Relaxed surfaces of ZrYMgN3 (C2/m)

Miller indices refer to the conventional cell with roughly a = 5.7 Å, b = 9.9 Å, c = 5.7 Å, beta = 110.6°. A slab's termination, or an adsorbate's site, needn't be the most stable one. Unless it was free, the lattice is the bulk crystal's, which may come from another functional.

A (131) slab (10 Mg, 30 N, 10 Y and 10 Zr atoms), relaxed in r2SCAN:
60
Lattice="7.3343 0 0 3.0064 8.9248 0 0 0 24.7157" pbc="T T F"
Y 6.3 0.369 7.603
Y 7.773 4.822 7.643
N 2.786 4.193 7.739
N 4.154 8.43 7.742
N 6.966 2.631 7.764
N 5.518 5.509 7.795
N 8.593 7.032 7.821
N 4.091 1.255 7.866
Mg 1.91 1.79 7.879
Zr 4.865 3.333 7.882
Zr 3.515 6.303 7.856
Mg 6.256 7.777 7.877
N 6.166 0.297 10.009
Zr 4.109 1.073 10.002
Mg 7.021 2.6 10.029
N 4.844 3.258 9.967
Y 2.597 4.077 10.044
Mg 5.626 5.549 10.049
N 3.376 6.334 9.953
Zr 8.477 7.069 9.985
N 6.444 7.877 10.031
N 1.931 1.82 10.14
N 7.771 4.932 10.058
Y 4.1 8.575 10.064
Mg 6.274 0.364 12.339
N 4.025 1.148 12.326
N 7.114 2.67 12.318
Zr 7.776 4.835 12.336
N 8.542 6.955 12.266
Zr 1.866 1.855 12.379
Y 4.821 3.345 12.358
N 2.527 4.02 12.398
N 5.616 5.542 12.39
Mg 3.367 6.326 12.377
Y 6.324 7.807 12.358
N 4.106 8.66 12.449
N 7.71 4.87 14.575
Mg 4.016 1.14 14.666
N 1.871 1.757 14.657
Y 7.044 2.613 14.672
N 4.797 3.432 14.749
Mg 2.621 4.09 14.687
Zr 5.532 5.617 14.714
N 3.476 6.392 14.707
Y 8.548 7.04 14.652
N 6.204 7.737 14.685
Zr 4.171 8.546 14.73
N 6.266 0.356 14.763
Zr 4.777 3.357 16.833
Mg 7.731 4.9 16.836
N 5.55 5.435 16.85
Mg 6.392 7.837 16.839
Zr 6.126 0.386 16.86
N 4.123 1.181 16.921
N 4.055 8.583 16.895
N 6.855 2.497 16.976
N 2.676 4.059 16.952
N 8.494 7.184 16.974
Y 1.868 1.867 17.072
Y 3.341 6.321 17.113

A (10-1) slab (10 Mg, 30 N, 10 Y and 10 Zr atoms), relaxed in r2SCAN:
60
Lattice="6.529 0 0 0 9.8654 0 0 0 24.9174" pbc="T T F"
Y 0.026 4.933 7.737
Y 3.222 4.933 7.716
N 1.533 0 7.84
N 5.017 0 7.788
N 1.589 3.205 7.76
N 1.589 6.66 7.76
Zr 0.032 1.625 7.864
Mg 3.228 1.638 7.892
N 4.921 3.216 7.899
N 4.921 6.649 7.899
Zr 0.032 8.24 7.864
Mg 3.228 8.227 7.892
N 6.499 1.718 9.98
Mg 1.622 3.288 10.043
N 3.33 4.933 10.034
Mg 1.622 6.578 10.043
N 6.499 8.147 9.98
Y 4.871 0 10.112
Zr 4.872 3.285 10.064
N 6.441 4.933 10.082
Zr 4.872 6.58 10.064
Y 1.632 0 10.152
N 3.28 1.721 10.22
N 3.28 8.144 10.22
N 4.858 3.217 12.355
N 4.858 6.648 12.355
N 1.68 0 12.453
N 4.824 0 12.464
Zr 3.252 1.692 12.459
Mg 6.516 1.678 12.459
Y 3.252 4.933 12.459
Y 6.516 4.933 12.459
Zr 3.252 8.174 12.459
Mg 6.516 8.187 12.459
N 1.646 3.217 12.563
N 1.646 6.648 12.563
N 3.224 1.721 14.698
N 3.224 8.144 14.698
Y 1.633 0 14.805
Y 4.872 0 14.765
N 0.063 4.933 14.835
N 0.005 1.718 14.937
Zr 1.632 3.285 14.853
Mg 4.882 3.288 14.875
N 3.174 4.933 14.883
Zr 1.632 6.58 14.853
Mg 4.882 6.578 14.875
N 0.005 8.147 14.937
Mg 3.276 1.638 17.026
N 1.583 3.216 17.018
N 1.583 6.649 17.018
Mg 3.276 8.227 17.026
N 1.487 0 17.13
N 4.971 0 17.078
Zr 6.472 1.625 17.053
Zr 6.472 8.24 17.053
N 4.915 3.205 17.158
Y 3.281 4.933 17.201
Y 6.478 4.933 17.18
N 4.915 6.66 17.158
